Relaxed point defects in S3Sr4Sb2Mg2 (P-3m1)

Each is one defect in a periodic cell, named by the atoms that it adds and removes. Nearby atoms may have rearranged, and its site needn't be the most stable one. Unless it was free, the lattice is the bulk crystal's, which may come from another functional.

One interstitial Sb atom (Mg14S21Sb15Sr28, charge -2, atomic moments summing to 0.4 μB), relaxed in r2SCAN+rVV10:
78
Lattice="8.9626 7.7619 0 -2.2407 11.6428 0 0 0 18.0173" pbc="T T T"
S 4.484 7.766 -0.001
S 8.962 7.761 0.001
S 2.234 11.635 -0.001
S 6.723 11.63 0.012
S 4.489 15.526 0.004
Sr 2.225 6.472 1.634
Sr 4.474 10.344 1.647
Sr 2.224 14.222 1.631
Sr 6.725 14.238 1.639
Sr -0.001 2.593 1.671
Sr 6.725 6.463 1.66
Sr -0.007 10.351 1.661
S -0.003 5.215 3.248
S 4.454 5.172 3.218
S 2.225 9.049 3.261
S 6.702 9.057 3.284
S -0.001 12.946 3.292
S 4.461 12.931 3.273
S 6.717 16.809 3.295
Sr 2.27 3.926 4.933
Sr 4.427 7.761 4.927
Sr 6.701 11.663 4.93
Sr 4.45 15.496 4.914
Sr -0.014 7.751 4.956
Sr 8.939 7.771 5.017
Sr 2.224 11.634 4.95
Sb 0.018 2.754 6.846
Sb 6.542 6.372 6.84
Sb 0.021 10.33 6.972
Sb 4.464 10.347 7.046
Sb 2.211 6.501 7.064
Sb 2.249 14.219 7.06
Sb 6.693 14.226 7.053
Mg 6.752 9.031 7.857
Mg -0.01 5.2 8.027
Mg 4.425 5.164 8.019
Mg 4.481 12.92 8.048
Mg 0.007 12.996 8.035
Mg 6.634 16.797 7.995
Mg 2.217 9.082 8.06
Sb 8.959 7.765 9.008
Mg 0.089 2.607 10.026
Mg 6.713 6.407 9.981
Mg 2.24 6.484 9.969
Mg 4.506 10.321 9.956
Mg 2.295 14.238 9.996
Mg 6.731 14.203 9.989
Mg -0.032 10.373 10.152
Sb 0.029 5.177 10.963
Sb 4.472 5.184 10.956
Sb 2.257 9.056 10.969
Sb 6.7 9.073 11.047
Sb 4.51 12.903 10.954
Sb 0.178 13.028 11.176
Sb 6.704 16.653 11.167
Sr -2.22 11.632 13.002
Sr 2.272 3.909 13.106
Sr 0.023 7.738 13.086
Sr 4.495 7.767 13.069
Sr 2.293 11.638 13.089
Sr 6.739 11.65 13.06
Sr 4.45 15.481 13.083
S 0.006 2.593 14.722
S 2.259 6.473 14.748
S 6.722 6.457 14.724
S 0.018 10.345 14.73
S 4.497 10.356 14.755
S 2.268 14.226 14.796
S 6.722 14.187 14.767
Sr 6.722 16.811 16.344
Sr -0.005 5.162 16.375
Sr 4.498 5.178 16.38
Sr 6.729 9.05 16.353
Sr 2.247 9.062 16.368
Sr -0.005 12.938 16.358
Sr 4.494 12.931 16.389
S 2.233 3.879 18.012
S -0.002 7.77 18.001

One interstitial Sr atom (Mg14S21Sb14Sr29, charge +2), relaxed in r2SCAN+rVV10:
78
Lattice="8.9626 7.7619 0 -2.2407 11.6428 0 0 0 18.0173" pbc="T T T"
Sr -0.001 2.589 1.606
Sr 2.24 6.467 1.623
Sr 6.719 6.468 1.607
Sr 0.002 10.346 1.608
Sr 4.477 10.346 1.615
Sr 2.242 14.235 1.616
Sr 6.727 14.223 1.616
S 0.001 5.163 3.291
S 4.488 5.179 3.289
S 6.723 9.03 3.31
S 2.232 9.058 3.288
S -0.023 12.946 3.308
S 4.48 12.935 3.276
S 6.741 16.83 3.308
Sr 2.247 3.908 4.902
Sr 0.021 7.741 4.9
Sr 4.449 7.752 4.901
Sr 8.961 7.761 4.896
Sr 6.71 11.612 4.86
Sr 2.217 11.663 4.861
Sr 4.51 15.531 4.859
Sb 2.238 6.462 7.032
Sb 4.358 10.404 6.966
Sb 6.729 14.094 6.965
Sb 2.356 14.303 6.964
Sb 0.011 2.604 7.089
Sb 6.703 6.474 7.087
Sb 0 10.333 7.085
Mg 6.515 9.192 7.897
Mg 0.227 13.046 7.895
Mg 6.708 16.566 7.894
Mg 0.027 5.214 8.043
Mg 4.436 5.175 8.04
Mg 2.261 9.007 8.04
Mg 4.484 12.932 8.028
Sr -2.241 11.641 8.987
Mg 2.239 6.469 9.943
Mg 4.459 10.395 9.933
Mg 2.287 14.227 9.933
Mg 6.694 14.19 9.931
Mg 0.014 2.836 10.08
Mg 6.495 6.358 10.078
Mg 0.205 10.211 10.076
Sb 6.718 9.072 10.889
Sb 0.025 12.93 10.887
Sb 4.483 12.939 10.943
Sb 6.708 16.797 10.884
Sb 4.367 5.098 11.008
Sb -0.008 5.309 11.008
Sb 2.364 8.999 11.006
Sr 2.212 3.872 13.113
Sr 4.505 7.737 13.113
Sr 0.01 7.793 13.112
Sr -2.238 11.639 13.079
Sr 2.265 11.646 13.07
Sr 6.708 11.66 13.071
Sr 4.476 15.504 13.07
S -0.018 2.57 14.665
S 2.24 6.467 14.702
S 6.745 6.461 14.667
S 4.492 10.349 14.682
S -0.003 10.372 14.666
S 2.238 14.221 14.682
S 6.718 14.237 14.681
Sr -0.008 5.174 16.358
Sr 4.485 5.165 16.356
Sr 2.247 9.061 16.357
Sr 6.721 9.057 16.368
Sr 0.003 12.936 16.366
Sr 4.482 12.936 16.362
Sr 6.721 16.814 16.365
S 2.241 3.882 17.994
S 0.002 7.759 17.993
S 4.478 7.759 17.993
S -2.24 11.641 17.995
S 2.24 11.643 17.999
S 6.721 11.641 17.998
S 4.483 15.523 18

S in place of one Sr atom (Mg14S22Sb14Sr27, charge -2), relaxed in r2SCAN+rVV10:
77
Lattice="8.9626 7.7619 0 -2.2407 11.6428 0 0 0 18.0173" pbc="T T T"
S -2.224 11.649 0.005
Sr 4.42 10.385 1.61
Sr 6.742 14.115 1.583
Sr 2.279 14.26 1.639
Sr 2.257 6.48 1.676
Sr -0.019 10.378 1.728
Sr 0.022 2.526 1.751
Sr 6.858 6.531 1.923
S 6.854 16.54 3.028
S 6.559 9.286 3.132
S 0.157 13.01 3.213
S 0.019 5.15 3.314
S 4.438 5.162 3.304
S 2.244 9.055 3.313
S 4.478 12.933 3.3
Sr -0.063 7.819 4.931
Sr 2.169 11.629 4.946
Sr 4.52 15.554 4.929
Sr 2.217 3.81 4.951
Sr 4.686 7.748 4.956
Sr 6.724 11.61 4.955
S 7.543 6.638 5.253
Sb 2.194 6.495 7.012
Sb 2.235 14.17 7.047
Sb -0.023 2.563 7.061
Sb -0.061 10.355 7.064
Sb 4.469 10.352 7.073
Sb 6.7 14.274 7.078
Sb 6.503 6.481 7.433
Mg 4.275 5.049 8.019
Mg -0.014 5.159 8.007
Mg 2.197 9.082 8.015
Mg -0.041 12.912 7.994
Mg 4.502 12.934 8.031
Mg 6.683 16.87 8.05
Mg 6.734 9.141 8.112
Mg 0.039 2.638 9.947
Mg 2.237 6.515 9.94
Mg 0.033 10.36 9.934
Mg 4.481 10.351 9.983
Mg 2.258 14.206 9.964
Mg 6.742 14.253 9.973
Mg 6.839 6.52 10.233
Sb 4.511 5.193 10.911
Sb 0.028 5.212 10.977
Sb 2.264 9.07 10.986
Sb 6.759 9.132 11.035
Sb 0.015 12.946 10.964
Sb 4.509 12.946 10.967
Sb 6.81 16.807 11.038
Sr 2.268 3.894 13.031
Sr 2.255 11.654 13.046
Sr 0.048 7.771 13.086
Sr 4.501 7.779 13.054
Sr -2.189 11.662 13.078
Sr 6.759 11.684 13.079
Sr 4.509 15.532 13.057
S 0.033 2.595 14.697
S 2.288 6.466 14.68
S 6.747 6.478 14.69
S 0.026 10.367 14.715
S 4.5 10.355 14.691
S 2.258 14.249 14.68
S 6.742 14.254 14.701
Sr 0.039 5.169 16.37
Sr 4.521 5.198 16.397
Sr 6.734 9.039 16.405
Sr 2.264 9.052 16.377
Sr 0.012 12.958 16.388
Sr 4.497 12.951 16.354
Sr 6.742 16.821 16.418
S 6.745 11.626 17.917
S 2.24 11.659 17.947
S 2.256 3.905 17.984
S 0.061 7.743 17.951
S 4.492 7.753 18.006
S 4.497 15.53 17.978

S in place of one Sr atom (Mg14S22Sb14Sr27, charge -4), relaxed in r2SCAN+rVV10:
77
Lattice="8.9626 7.7619 0 -2.2407 11.6428 0 0 0 18.0173" pbc="T T T"
Sr 4.265 10.434 1.586
Sr 6.762 14 1.58
Sr 2.424 14.379 1.581
Sr 2.242 6.466 1.693
Sr 0.025 2.289 2.041
Sr 6.995 6.648 2.069
Sr -0.273 10.504 2.052
S 6.178 9.369 3.249
S 6.712 16.194 3.244
S 4.535 5.283 3.347
S 4.492 12.935 3.319
S 0.56 13.25 3.255
S 0.063 5.09 3.355
S 2.13 9.048 3.352
S 0.008 0.016 3.687
Sr 2.303 3.847 4.975
Sr -0.06 7.732 4.98
Sr 4.478 7.829 4.983
Sr 6.703 11.606 4.969
Sr 2.23 11.679 4.968
Sr 4.512 15.512 4.97
Sb 0.016 2.585 7.066
Sb 2.239 6.47 7.119
Sb 6.714 6.471 7.068
Sb -0.003 10.339 7.066
Sb 4.481 10.358 7.142
Sb 2.252 14.229 7.143
Sb 6.716 14.219 7.138
Mg 6.776 9.035 7.987
Mg -0.028 12.9 7.991
Mg 6.715 16.862 7.988
Mg 0.008 5.14 8.059
Mg 4.506 5.19 8.061
Mg 2.217 9.068 8.06
Mg 4.486 12.935 8.092
Mg 0.005 2.606 9.934
Mg 6.7 6.461 9.934
Mg 0.012 10.334 9.933
Mg 2.238 6.472 10.001
Mg 4.494 10.335 10.007
Mg 2.223 14.226 10.009
Mg 6.727 14.248 10.005
Sb 0.001 5.18 11.013
Sb 4.476 5.17 11.013
Sb 6.741 9.046 10.979
Sb 2.248 9.055 11.015
Sb -0.01 12.923 10.98
Sb 4.486 12.934 11.011
Sb 6.721 16.832 10.978
Sr 2.241 3.876 13.055
Sr 0.002 7.769 13.056
Sr 4.49 7.759 13.054
Sr -2.24 11.64 13.062
Sr 2.226 11.644 13.058
Sr 6.732 11.621 13.057
Sr 4.497 15.538 13.059
S 0.002 2.585 14.687
S 2.241 6.467 14.686
S 6.725 6.468 14.692
S 4.469 10.334 14.673
S 0 10.354 14.687
S 2.236 14.247 14.673
S 6.745 14.222 14.672
Sr 4.484 12.937 16.335
Sr 0.018 5.123 16.417
Sr 4.52 5.213 16.41
Sr 6.708 9.023 16.423
Sr 2.187 9.066 16.412
Sr -0.02 12.967 16.426
Sr 6.766 16.821 16.421
S -0.001 0 17.914
S 6.677 11.568 17.909
S 2.202 11.717 17.906
S 4.574 15.526 17.907
S 2.297 3.927 17.974
S 0.014 7.696 17.982
S 4.422 7.783 17.981

S in place of one Sr atom (Mg14S22Sb14Sr27, charge -1, atomic moments summing to 0.5 μB), relaxed in r2SCAN+rVV10:
77
Lattice="8.9626 7.7619 0 -2.2407 11.6428 0 0 0 18.0173" pbc="T T T"
S -2.223 11.647 -0.001
Sr 4.429 10.379 1.592
Sr 6.746 14.119 1.568
Sr 2.281 14.254 1.618
Sr 0.024 2.521 1.735
Sr 2.258 6.471 1.661
Sr -0.025 10.372 1.716
Sr 6.851 6.528 1.884
S 6.839 16.539 3.037
S 6.567 9.278 3.127
S 0.162 13.006 3.209
S 0.02 5.146 3.307
S 4.442 5.155 3.292
S 2.25 9.049 3.308
S 4.483 12.92 3.288
Sr 2.23 3.813 4.909
Sr 4.683 7.743 4.911
Sr -0.052 7.805 4.885
Sr 2.187 11.628 4.903
Sr 6.732 11.607 4.914
Sr 4.533 15.533 4.871
S 7.517 6.632 5.256
Sb 2.182 6.504 7.011
Sb -0.074 10.366 7.048
Sb 2.255 14.183 7.047
Sb -0.001 2.576 7.056
Sb 4.471 10.354 7.065
Sb 6.703 14.285 7.079
Sb 6.495 6.507 7.427
Mg 4.257 5.067 8.044
Mg -0.027 5.179 8.036
Mg 2.186 9.101 8.03
Mg -0.029 12.935 8.026
Mg 6.737 9.185 8.126
Mg 4.502 12.941 8.057
Mg 6.668 16.89 8.081
Mg 2.234 6.514 9.948
Mg 0.034 10.361 9.938
Mg 0.051 2.629 9.955
Mg 4.481 10.348 9.986
Mg 2.271 14.206 9.977
Mg 6.741 14.25 9.982
Mg 6.83 6.503 10.244
Sb 4.501 5.191 10.921
Sb 0.024 5.205 10.981
Sb 2.261 9.07 10.984
Sb 6.76 9.128 11.024
Sb 0.023 12.944 10.968
Sb 4.514 12.939 10.975
Sb 6.811 16.806 11.038
Sr 2.266 3.893 13.064
Sr 0.047 7.77 13.115
Sr 4.494 7.779 13.078
Sr -2.191 11.663 13.099
Sr 2.256 11.652 13.076
Sr 6.752 11.68 13.109
Sr 4.503 15.525 13.082
S 0.031 2.592 14.697
S 2.285 6.466 14.686
S 6.748 6.476 14.686
S 0.023 10.366 14.715
S 4.5 10.352 14.692
S 2.257 14.245 14.683
S 6.741 14.253 14.705
Sr 0.039 5.165 16.375
Sr 4.52 5.193 16.401
Sr 6.732 9.038 16.409
Sr 2.264 9.054 16.383
Sr 4.492 12.946 16.361
Sr 0.014 12.956 16.395
Sr 6.745 16.82 16.424
S 6.747 11.626 17.917
S 2.255 3.901 17.984
S 0.061 7.74 17.952
S 4.492 7.746 18.006
S 2.238 11.655 17.95
S 4.5 15.529 17.975

S in place of one Sr atom (Mg14S22Sb14Sr27, charge -3, atomic moments summing to 0.6 μB), relaxed in r2SCAN+rVV10:
77
Lattice="8.9626 7.7619 0 -2.2407 11.6428 0 0 0 18.0173" pbc="T T T"
Sr 4.33 10.397 1.619
Sr 6.737 14.069 1.615
Sr 2.399 14.355 1.592
Sr 2.253 6.468 1.698
Sr 0.007 2.412 1.896
Sr -0.154 10.418 1.873
Sr 7.026 6.653 2.044
S 0.441 13.205 3.219
S 6.679 16.347 3.25
S 0.033 5.118 3.346
S 4.536 5.247 3.338
S 2.153 9.054 3.349
S 6.311 9.265 3.259
S 4.472 12.918 3.333
S -1.822 11.855 3.716
Sr 2.256 3.858 4.993
Sr -0.069 7.766 4.988
Sr 4.466 7.799 4.99
Sr 6.712 11.591 4.986
Sr 2.184 11.654 4.989
Sr 4.492 15.502 4.989
Sb 6.719 6.473 7.047
Sb 0.006 2.58 7.079
Sb 2.225 6.471 7.102
Sb -0.017 10.337 7.09
Sb 4.468 10.352 7.12
Sb 2.231 14.222 7.121
Sb 6.71 14.212 7.12
Mg 4.499 5.189 8.043
Mg 6.759 9.035 7.994
Mg -0.039 12.899 8.012
Mg 6.705 16.846 8.001
Mg -0.001 5.139 8.061
Mg 2.209 9.063 8.066
Mg 4.472 12.932 8.077
Mg -0.005 2.603 9.946
Mg 6.7 6.461 9.931
Mg 2.233 6.465 9.995
Mg 0.004 10.33 9.953
Mg 4.483 10.334 10
Mg 2.212 14.224 10
Mg 6.717 14.239 10
Sb -0.005 5.179 11.009
Sb 4.475 5.168 10.997
Sb 2.243 9.047 11.011
Sb 6.729 9.045 10.973
Sb -0.018 12.923 10.983
Sb 4.472 12.932 10.998
Sb 6.711 16.824 10.977
Sr 4.485 7.757 13.049
Sr 8.96 7.758 13.049
Sr 4.482 15.527 13.05
Sr 2.237 3.872 13.056
Sr -0.006 7.763 13.057
Sr 2.224 11.641 13.059
Sr 6.723 11.623 13.054
S -0.005 2.579 14.699
S 2.241 6.464 14.698
S 6.719 6.463 14.696
S -0.009 10.348 14.696
S 4.47 10.336 14.69
S 2.237 14.239 14.694
S 6.727 14.22 14.689
Sr 0.009 5.142 16.405
Sr 4.508 5.204 16.419
Sr 6.699 9.031 16.412
Sr 2.205 9.057 16.402
Sr 4.481 12.926 16.351
Sr -0.008 12.955 16.405
Sr 6.741 16.811 16.405
S 8.955 7.759 17.932
S 4.552 15.521 17.939
S 2.261 3.906 18.007
S 0.008 7.73 18.011
S 4.441 7.774 17.999
S 6.701 11.581 17.965
S 2.201 11.681 17.96

S in place of one Mg atom (Mg13S22Sb14Sr28, charge -2), loosely relaxed in r2SCAN+rVV10:
77
Lattice="8.9626 7.7619 0 -2.2407 11.6428 0 0 0 18.0173" pbc="T T T"
S 0.009 7.778 0.005
S 4.494 7.779 0.011
S 2.255 11.654 0.003
S 6.722 11.658 0.007
Sr 2.246 14.262 1.64
Sr 0.004 2.574 1.677
Sr 2.253 6.482 1.662
Sr 6.752 6.494 1.707
Sr -0.01 10.365 1.695
Sr 4.508 10.355 1.67
Sr 6.717 14.261 1.656
S -0.001 5.169 3.249
S 4.483 5.196 3.295
S 2.248 9.063 3.3
S 6.734 9.072 3.326
S 0.027 12.966 3.255
S 4.509 12.986 3.272
S 6.704 16.818 3.317
Sr -0.06 7.65 4.917
Sr 2.333 11.731 4.911
Sr 2.246 3.879 4.99
Sr 4.472 7.796 5.01
Sr 6.742 11.685 5.015
Sr 4.409 15.528 5.055
Sr -2.132 11.671 5.164
Sb 0.294 10.154 6.784
Sb 0.025 2.75 6.963
Sb 6.636 6.46 7.049
Sb 2.224 6.491 7.051
Sb 4.54 10.394 7.059
Sb 2.041 14.091 7.078
Sb 6.662 14.327 7.087
Mg 4.44 5.051 7.978
Mg -0.064 5.232 8.006
Mg 6.835 9.109 7.955
Mg 4.394 13.022 8
Mg 6.776 16.94 8.045
Mg 2.394 9.036 8.113
S -1.239 11.468 8.154
Mg 0.307 2.464 9.79
Mg 2.03 14.104 9.914
Mg 2.227 6.47 9.979
Mg 6.708 6.465 9.952
Mg 4.567 10.384 9.972
Mg 6.711 14.248 9.987
Mg -0.03 10.568 10.082
Sb 0.005 5.118 10.917
Sb 4.471 5.134 10.917
Sb 2.25 9.104 10.939
Sb 6.838 9.081 10.884
Sb 4.438 12.97 10.936
Sb 6.731 16.814 11.008
Sb 0.022 12.982 11.37
Sr 0.009 7.755 12.994
Sr 4.527 7.773 12.952
Sr 6.734 11.646 12.981
Sr 4.47 15.525 13.01
Sr 2.248 3.951 13.089
Sr 8.944 7.762 13.082
Sr 2.295 11.653 13.093
S 2.26 6.517 14.711
S 6.707 6.479 14.714
S 0.015 10.316 14.749
S 4.518 10.341 14.708
S 6.731 14.232 14.703
S -0.037 2.628 14.76
S 2.292 14.27 14.775
Sr 0.01 12.949 16.331
Sr -0.005 5.193 16.365
Sr 4.499 5.205 16.365
Sr 2.253 9.068 16.362
Sr 6.725 9.072 16.367
Sr 4.503 12.951 16.362
Sr 6.735 16.821 16.355
S 0.009 0.007 18.005
S 2.247 3.902 18.002
S 4.496 15.551 18.012

S in place of one Mg atom (Mg13S22Sb14Sr28, charge -1, atomic moments summing to 0.5 μB), relaxed in r2SCAN+rVV10:
77
Lattice="8.9626 7.7619 0 -2.2407 11.6428 0 0 0 18.0173" pbc="T T T"
S 0.008 7.765 0.012
S 4.502 7.773 0.009
S 2.26 11.653 0.003
S 6.731 11.653 0.006
S 4.498 15.54 0.006
Sr 2.262 6.472 1.64
Sr 2.25 14.243 1.635
Sr 6.718 14.241 1.647
Sr 0.014 2.564 1.653
Sr 6.749 6.481 1.686
Sr 4.512 10.346 1.653
Sr 0 10.359 1.665
S 0.008 5.145 3.281
S 4.487 5.185 3.299
S 2.247 9.048 3.299
S 6.752 9.06 3.336
S 0.016 12.94 3.289
S 4.521 12.953 3.294
S 6.707 16.809 3.32
Sr -0.058 7.662 4.887
Sr 2.335 11.683 4.899
Sr 2.273 3.886 4.955
Sr 4.474 7.788 4.989
Sr 6.751 11.649 4.988
Sr 4.41 15.499 5.034
Sr -2.176 11.614 5.086
Sb 0.292 10.146 6.872
Sb 6.612 6.419 7.041
Sb 2.2 6.515 7.05
Sb 0.078 2.665 7.062
Sb 4.578 10.393 7.064
Sb 2.012 14.076 7.063
Sb 6.686 14.285 7.075
Mg 4.4 5.047 7.988
Mg 6.812 9.038 8.009
S -1.302 11.651 7.978
Mg 4.384 13.02 8.007
Mg 6.764 16.953 8.015
Mg -0.03 5.244 8.084
Mg 2.455 9.049 8.158
Mg 2.032 14.117 9.918
Mg 0.213 2.523 9.963
Mg 6.69 6.447 9.955
Mg 2.23 6.503 10.01
Mg 4.567 10.406 10.001
Mg -0.004 10.631 9.951
Mg 6.699 14.279 9.985
Sb 4.457 5.136 10.914
Sb 6.8 9.062 10.917
Sb 4.441 12.994 10.932
Sb 6.772 16.872 10.927
Sb -0.009 5.174 10.953
Sb 2.242 9.132 10.953
Sb 0.02 12.98 11.333
Sr 0.009 7.792 13.013
Sr 4.508 7.768 12.979
Sr 6.723 11.655 13.004
Sr 4.486 15.552 13
Sr 2.255 3.944 13.103
Sr 8.957 7.764 13.093
Sr 2.291 11.67 13.102
S -0.03 2.627 14.745
S 2.258 6.518 14.708
S 6.714 6.474 14.704
S 0.017 10.322 14.748
S 4.515 10.344 14.707
S 6.731 14.249 14.686
S 2.296 14.274 14.76
Sr 0.012 12.948 16.333
Sr 0.001 5.192 16.357
Sr 4.504 5.198 16.361
Sr 2.255 9.066 16.365
Sr 6.733 9.068 16.36
Sr 4.506 12.956 16.357
Sr 6.736 16.821 16.358
S 2.253 3.89 18.007
S -2.228 11.644 18.01

Sb in place of one Sr atom (Mg14S21Sb15Sr27, charge -3), relaxed in r2SCAN+rVV10:
77
Lattice="8.9626 7.7619 0 -2.2407 11.6428 0 0 0 18.0173" pbc="T T T"
Sr 2.496 14.392 1.538
Sr 4.359 10.394 1.64
Sr 6.738 14.114 1.63
Sr 2.249 6.458 1.691
Sr -0.026 2.509 1.765
Sr -0.137 10.361 1.798
Sr 6.872 6.584 1.895
S 0.476 13.146 2.829
S 6.344 9.168 3.242
S 6.642 16.455 3.23
S 0.014 5.152 3.312
S 4.508 5.206 3.327
S 2.147 9.04 3.324
S 4.488 12.918 3.325
Sb -1.331 12.276 4.284
Sr 2.144 3.713 4.95
Sr 2.057 11.639 4.949
Sr -0.093 7.799 4.995
Sr 4.446 7.773 4.995
Sr 6.747 11.525 4.979
Sr 4.482 15.497 4.994
Sb 6.724 6.478 7.043
Sb 2.206 6.42 7.079
Sb 4.434 10.335 7.092
Sb 2.18 14.193 7.081
Sb 6.685 14.202 7.109
Sb -0.06 2.638 7.23
Sb 0.014 10.257 7.2
Mg 4.493 5.165 8.007
Mg 6.712 9.038 8.03
Mg -0.103 12.86 7.985
Mg 4.439 12.915 8.037
Mg 6.694 16.826 8.027
Mg -0.031 5.184 8.124
Mg 2.237 8.995 8.101
Mg 6.699 6.461 9.936
Mg -0.028 2.627 10.031
Mg 2.233 6.443 9.998
Mg 0.023 10.295 10.009
Mg 4.47 10.336 9.99
Mg 2.181 14.204 9.969
Mg 6.693 14.236 10.003
Sb 4.477 5.148 10.978
Sb 2.269 9.021 11.048
Sb 6.703 9.037 11.001
Sb -0.023 12.912 10.995
Sb 4.452 12.931 10.978
Sb 6.696 16.816 11.001
Sb -0.018 5.213 11.061
Sr 0 0.001 13.049
Sr 6.717 11.632 13.05
Sr 2.237 3.866 13.056
Sr 4.49 7.74 13.063
Sr -0.002 7.784 13.078
Sr 2.224 11.637 13.058
Sr 4.479 15.519 13.052
S -0.005 2.578 14.719
S 2.248 6.465 14.704
S 6.733 6.467 14.699
S 4.49 10.34 14.695
S -0.004 10.365 14.719
S 2.241 14.237 14.704
S 6.726 14.228 14.702
Sr 4.497 12.926 16.338
Sr 0.015 5.165 16.379
Sr 4.502 5.213 16.384
Sr 6.707 9.033 16.399
Sr 2.233 9.057 16.39
Sr 0.017 12.958 16.431
Sr 6.752 16.828 16.38
S 2.266 11.658 17.919
S 4.573 15.566 17.911
S 2.264 3.942 17.964
S 0.013 7.747 17.998
S 4.466 7.762 18.003
S 8.956 7.764 17.989
S 6.714 11.599 17.964

Sb in place of one Sr atom (Mg14S21Sb15Sr27, charge -2, atomic moments summing to 0.4 μB), loosely relaxed in r2SCAN+rVV10:
77
Lattice="8.9626 7.7619 0 -2.2407 11.6428 0 0 0 18.0173" pbc="T T T"
Sr 0.006 2.66 1.623
Sr 4.376 10.382 1.64
Sr 6.728 14.166 1.624
Sr 2.347 14.278 1.638
Sr 2.262 6.495 1.682
Sr 6.836 6.518 1.837
Sr -0.126 10.383 1.833
S 6.697 16.529 3.238
S 0.032 5.233 3.273
S 4.489 5.174 3.335
S 2.189 9.046 3.344
S 6.356 9.104 3.275
S 4.521 12.912 3.329
S 0.368 12.984 3.263
Sb 0.039 0.939 4.211
Sr 2.16 3.799 4.941
Sr 6.818 11.555 4.937
Sr 4.446 7.72 5.031
Sr -0.056 7.778 4.984
Sr 2.284 11.607 5.03
Sr 4.514 15.517 4.988
Sb 0.01 2.551 7.145
Sb 2.212 6.427 7.085
Sb 6.73 6.452 7.063
Sb 0.001 10.333 7.066
Sb 4.518 10.321 7.1
Sb 2.225 14.22 7.078
Sb 6.718 14.191 7.087
Mg 4.499 5.174 8.036
Mg 2.232 9.039 8.035
Mg 0 12.883 8.041
Mg 4.468 12.916 8.04
Mg 6.728 16.822 7.996
Mg -0.01 5.14 8.079
Mg 6.756 9 8.051
Mg 6.707 6.434 9.945
Mg 0.015 10.313 9.944
Mg 0.004 2.58 10.028
Mg 2.237 6.45 9.986
Mg 4.494 10.325 9.988
Mg 2.226 14.22 9.978
Mg 6.715 14.224 9.984
Sb -0.005 5.176 11.015
Sb 4.475 5.154 10.991
Sb 2.254 9.034 10.988
Sb 6.726 9.024 10.993
Sb 0.009 12.904 10.984
Sb 4.477 12.92 10.971
Sb 6.724 16.807 10.967
Sr -2.233 11.625 13.04
Sr 2.243 11.626 13.044
Sr 6.722 11.624 13.05
Sr 4.488 15.518 13.042
Sr 2.245 3.862 13.053
Sr 4.485 7.745 13.052
Sr 0.003 7.767 13.052
S 0.001 2.576 14.715
S 2.246 6.463 14.706
S 6.734 6.46 14.704
S 0 10.349 14.708
S 4.478 10.34 14.705
S 2.242 14.221 14.703
S 6.722 14.226 14.704
Sr 0.009 5.183 16.364
Sr 4.504 5.188 16.386
Sr 6.711 9.034 16.388
Sr 2.227 9.054 16.391
Sr 0.007 12.933 16.389
Sr 4.474 12.936 16.36
Sr 6.735 16.818 16.396
S 0.002 0.013 18.011
S 2.267 3.905 17.997
S 0.017 7.765 18
S 4.482 7.76 18.009
S 6.701 11.62 17.969
S 2.21 11.654 17.991
S 4.504 15.541 17.98

Sr in place of one S atom (Mg14S20Sb14Sr29, charge +2), loosely relaxed in r2SCAN+rVV10:
77
Lattice="8.9626 7.7619 0 -2.2407 11.6428 0 0 0 18.0173" pbc="T T T"
Sr 2.257 6.486 1.54
Sr 6.706 6.481 1.528
Sr 4.482 10.334 1.54
Sr -0.05 2.619 1.553
Sr -0.005 10.29 1.557
Sr 6.715 14.233 1.561
Sr 2.3 14.254 1.556
S 4.516 5.229 3.274
S -0.004 5.256 3.25
S 2.266 9.005 3.281
S 6.655 9.052 3.285
S 4.551 12.899 3.266
S 6.657 16.781 3.265
Sr -0.057 7.837 4.911
Sr 6.823 11.658 4.909
Sr 0.01 12.931 4.89
Sr 4.438 15.429 4.912
Sr 2.234 4.51 4.978
Sr 8.413 7.445 4.995
Sr 4.47 7.76 4.963
Sr 2.782 11.337 4.997
Sb 0.077 2.554 6.954
Sb -0.009 10.418 6.963
Sb 2.18 14.167 6.96
Sb 6.726 14.234 7.01
Sb 6.576 6.327 7.166
Sb 2.194 6.651 7.167
Sb 4.687 10.299 7.167
Mg -0.01 5.173 8.028
Mg 4.5 12.947 8.033
Mg 6.724 16.807 8.032
Mg 4.314 5.101 8.102
Mg 6.872 8.935 8.108
Mg 2.285 9.222 8.104
Mg 0.004 12.927 8.198
Mg 6.725 14.236 9.942
Mg 0.016 2.607 10.006
Mg 6.663 6.401 10.045
Mg 2.209 6.545 10.045
Mg -0.023 10.346 10.004
Mg 4.571 10.342 10.048
Mg 2.25 14.203 10.007
Sb -0.008 5.179 10.921
Sb 4.499 12.947 10.925
Sb 6.72 16.81 10.925
Sb 4.415 5.141 10.966
Sb 6.784 9.01 10.968
Sb 2.257 9.125 10.964
Sb 0.001 12.93 10.979
Sr 0.003 7.765 13.023
Sr 4.485 7.757 13.037
Sr 6.733 11.643 13.028
Sr 4.475 15.519 13.026
Sr 2.216 3.879 13.061
Sr -2.225 11.619 13.059
Sr 2.26 11.666 13.063
S -0.003 2.58 14.67
S 2.232 6.473 14.656
S 6.727 6.458 14.655
S 0.003 10.347 14.667
S 4.496 10.354 14.654
S 2.238 14.235 14.671
S 6.721 14.234 14.653
Sr -0.001 5.176 16.299
Sr 4.476 5.178 16.284
Sr 6.724 9.047 16.294
Sr 2.246 9.064 16.283
Sr 0.003 12.937 16.336
Sr 4.482 12.936 16.304
Sr 6.722 16.819 16.309
S 4.475 7.765 17.935
S 0.005 0.007 17.986
S 2.248 3.881 17.99
S 0.006 7.764 17.96
S 2.234 11.639 17.985
S 6.721 11.641 17.961
S 4.475 15.528 17.956
